Relaxed structures: KCN

Films of KCN with (001) faces were cut to different thicknesses. Each has the bulk's composition, and bare surfaces. The in-plane lattice was held at the bulk's, and all atoms relaxed.

KCN (Pmmn), relaxed in LDA (CP2K):
{"group": "Pmmn", "origin": 2, "cell": {"a": 3.987, "b": 5.85, "c": 5.172}, "sites": [["C", "2b", 0.25, 0.75, 0.3733], ["K", "2a", 0.25, 0.25, 0.2195], ["N", "2b", 0.25, 0.75, 0.1462]]}

The (001) surface of KCN (Pmmn), 5.3 Å film, relaxed in HSE06 (our DFT code):
6
Lattice="4.2355 0 0 0 6.1784 0 0 0 16.7928" pbc="T T F"
C 0 3.089 6.733
K 0 0 7.183
N 0 3.089 7.901
N 2.118 0 8.892
K 2.118 3.089 9.61
C 2.118 0 10.06

The (001) surface of KCN (Pmmn), 5.3 Å film, relaxed in PBEsol (our DFT code):
6
Lattice="4.155 0 0 0 6.074 0 0 0 16.7928" pbc="T T F"
C 0 3.037 6.75
K 0 0 7.154
N 0 3.037 7.928
N 2.077 0 8.864
K 2.077 3.037 9.639
C 2.077 0 10.043

The (001) surface of KCN (Pmmn), 5.3 Å film, relaxed in r2SCAN (our DFT code):
6
Lattice="4.1973 0 0 0 6.0838 0 0 0 16.7928" pbc="T T F"
C 0 3.042 6.728
K 0 0 7.158
N 0 3.042 7.9
N 2.099 0 8.893
K 2.099 3.042 9.634
C 2.099 0 10.065

The (001) surface of KCN (Pmmn), 5.3 Å film, relaxed in LDA (CP2K):
6
Lattice="3.9827 0 0 0 5.8549 0 0 0 16.7928" pbc="T T F"
C 0 2.927 6.776
K 0 0 7.11
N 0 2.927 7.953
N 1.991 0 8.84
K 1.991 2.927 9.683
C 1.991 0 10.017

The (001) surface of KCN (Pmmn), 10.5 Å film, relaxed in HSE06 (our DFT code):
12
Lattice="4.2355 0 0 0 6.1784 0 0 0 22.0648" pbc="T T F"
C 0 3.089 6.639
K 0 0 7.183
N 0 3.089 7.808
N 2.118 0 8.987
K 2.118 3.089 9.625
C 2.118 0 10.152
C 0 3.089 11.913
K 0 0 12.44
N 0 3.089 13.078
N 2.118 0 14.257
K 2.118 3.089 14.882
C 2.118 0 15.426

The (001) surface of KCN (Pmmn), 10.5 Å film, relaxed in PBEsol (our DFT code):
12
Lattice="4.155 0 0 0 6.074 0 0 0 22.0648" pbc="T T F"
C 0 3.037 6.672
K 0 0 7.179
N 0 3.037 7.851
N 2.077 0 8.98
K 2.077 3.037 9.664
C 2.077 0 10.155
C 0 3.037 11.91
K 0 0 12.401
N 0 3.037 13.085
N 2.077 0 14.214
K 2.077 3.037 14.886
C 2.077 0 15.393

The (001) surface of KCN (Pmmn), 10.5 Å film, relaxed in r2SCAN (our DFT code):
12
Lattice="4.1973 0 0 0 6.0838 0 0 0 22.0648" pbc="T T F"
C 0 3.042 6.636
K 0 0 7.168
N 0 3.042 7.808
N 2.099 0 8.99
K 2.099 3.042 9.635
C 2.099 0 10.159
C 0 3.042 11.906
K 0 0 12.43
N 0 3.042 13.075
N 2.099 0 14.257
K 2.099 3.042 14.897
C 2.099 0 15.429

The (001) surface of KCN (Pmmn), 10.5 Å film, relaxed in LDA (CP2K):
12
Lattice="3.9827 0 0 0 5.8549 0 0 0 22.0648" pbc="T T F"
C 0 2.927 6.731
K 0 0 7.204
N 0 2.927 7.908
N 1.991 0 9.017
K 1.991 2.927 9.707
C 1.991 0 10.191
C 0 2.927 11.874
K 0 0 12.358
N 0 2.927 13.048
N 1.991 0 14.157
K 1.991 2.927 14.861
C 1.991 0 15.334

The (001) surface of KCN (Pmmn), 15.8 Å film, relaxed in HSE06 (our DFT code):
18
Lattice="4.2355 0 0 0 6.1784 0 0 0 27.3368" pbc="T T F"
C 0 3.089 6.598
K 0 0 7.179
N 0 3.089 7.767
N 2.118 0 8.998
K 2.118 3.089 9.588
C 2.118 0 10.163
C 0 3.089 11.831
K 0 0 12.428
N 0 3.089 12.997
N 2.118 0 14.34
K 2.118 3.089 14.909
C 2.118 0 15.505
C 0 3.089 17.173
K 0 0 17.749
N 0 3.089 18.339
N 2.118 0 19.57
K 2.118 3.089 20.158
C 2.118 0 20.739

The (001) surface of KCN (Pmmn), 15.8 Å film, relaxed in PBEsol (our DFT code):
18
Lattice="4.155 0 0 0 6.074 0 0 0 27.3368" pbc="T T F"
C 0 3.037 6.647
K 0 0 7.195
N 0 3.037 7.826
N 2.077 0 9.012
K 2.077 3.037 9.641
C 2.077 0 10.187
C 0 3.037 11.844
K 0 0 12.414
N 0 3.037 13.02
N 2.077 0 14.317
K 2.077 3.037 14.922
C 2.077 0 15.492
C 0 3.037 17.15
K 0 0 17.696
N 0 3.037 18.325
N 2.077 0 19.511
K 2.077 3.037 20.141
C 2.077 0 20.69

The (001) surface of KCN (Pmmn), 15.8 Å film, relaxed in r2SCAN (our DFT code):
18
Lattice="4.1973 0 0 0 6.0838 0 0 0 27.3368" pbc="T T F"
C 0 3.042 6.596
K 0 0 7.166
N 0 3.042 7.768
N 2.099 0 9.003
K 2.099 3.042 9.597
C 2.099 0 10.172
C 0 3.042 11.828
K 0 0 12.428
N 0 3.042 12.997
N 2.099 0 14.34
K 2.099 3.042 14.909
C 2.099 0 15.509
C 0 3.042 17.165
K 0 0 17.74
N 0 3.042 18.334
N 2.099 0 19.568
K 2.099 3.042 20.171
C 2.099 0 20.741

The (001) surface of KCN (Pmmn), 15.8 Å film, relaxed in LDA (CP2K):
18
Lattice="3.9827 0 0 0 5.8549 0 0 0 27.3368" pbc="T T F"
C 0 2.927 6.739
K 0 0 7.276
N 0 2.927 7.916
N 1.991 0 9.109
K 1.991 2.927 9.715
C 1.991 0 10.283
C 0 2.927 11.844
K 0 0 12.444
N 0 2.927 13.018
N 1.991 0 14.319
K 1.991 2.927 14.893
C 1.991 0 15.493
C 0 2.927 17.054
K 0 0 17.622
N 0 2.927 18.228
N 1.991 0 19.421
K 1.991 2.927 20.061
C 1.991 0 20.598

The (001) surface of KCN (Pmmn), 21.1 Å film, relaxed in HSE06 (our DFT code):
24
Lattice="4.2355 0 0 0 6.1784 0 0 0 32.6088" pbc="T T F"
C 0 3.089 6.569
K 0 0 7.163
N 0 3.089 7.738
N 2.118 0 8.986
K 2.118 3.089 9.559
C 2.118 0 10.151
C 0 3.089 11.794
K 0 0 12.42
N 0 3.089 12.959
N 2.118 0 14.348
K 2.118 3.089 14.874
C 2.118 0 15.513
C 0 3.089 17.096
K 0 0 17.735
N 0 3.089 18.261
N 2.118 0 19.649
K 2.118 3.089 20.189
C 2.118 0 20.815
C 0 3.089 22.457
K 0 0 23.05
N 0 3.089 23.623
N 2.118 0 24.871
K 2.118 3.089 25.446
C 2.118 0 26.04

The (001) surface of KCN (Pmmn), 21.1 Å film, relaxed in PBEsol (our DFT code):
24
Lattice="4.155 0 0 0 6.074 0 0 0 32.6088" pbc="T T F"
C 0 3.037 6.638
K 0 0 7.203
N 0 3.037 7.817
N 2.077 0 9.023
K 2.077 3.037 9.63
C 2.077 0 10.199
C 0 3.037 11.824
K 0 0 12.429
N 0 3.037 12.999
N 2.077 0 14.347
K 2.077 3.037 14.902
C 2.077 0 15.522
C 0 3.037 17.087
K 0 0 17.707
N 0 3.037 18.262
N 2.077 0 19.61
K 2.077 3.037 20.18
C 2.077 0 20.785
C 0 3.037 22.41
K 0 0 22.979
N 0 3.037 23.586
N 2.077 0 24.792
K 2.077 3.037 25.406
C 2.077 0 25.971

The (001) surface of KCN (Pmmn), 21.1 Å film, relaxed in r2SCAN (our DFT code):
24
Lattice="4.1973 0 0 0 6.0838 0 0 0 32.6088" pbc="T T F"
C 0 3.042 6.575
K 0 0 7.159
N 0 3.042 7.747
N 2.099 0 9
K 2.099 3.042 9.574
C 2.099 0 10.169
C 0 3.042 11.795
K 0 0 12.427
N 0 3.042 12.964
N 2.099 0 14.351
K 2.099 3.042 14.874
C 2.099 0 15.52
C 0 3.042 17.088
K 0 0 17.735
N 0 3.042 18.257
N 2.099 0 19.645
K 2.099 3.042 20.182
C 2.099 0 20.814
C 0 3.042 22.44
K 0 0 23.035
N 0 3.042 23.609
N 2.099 0 24.862
K 2.099 3.042 25.449
C 2.099 0 26.034

The (001) surface of KCN (Pmmn), 21.1 Å film, relaxed in LDA (CP2K):
24
Lattice="3.9827 0 0 0 5.8549 0 0 0 32.6088" pbc="T T F"
C 0 2.927 6.785
K 0 0 7.335
N 0 2.927 7.962
N 1.991 0 9.171
K 1.991 2.927 9.756
C 1.991 0 10.345
C 0 2.927 11.871
K 0 0 12.513
N 0 2.927 13.045
N 1.991 0 14.401
K 1.991 2.927 14.913
C 1.991 0 15.576
C 0 2.927 17.033
K 0 0 17.696
N 0 2.927 18.207
N 1.991 0 19.564
K 1.991 2.927 20.096
C 1.991 0 20.738
C 0 2.927 22.263
K 0 0 22.853
N 0 2.927 23.438
N 1.991 0 24.647
K 1.991 2.927 25.273
C 1.991 0 25.824
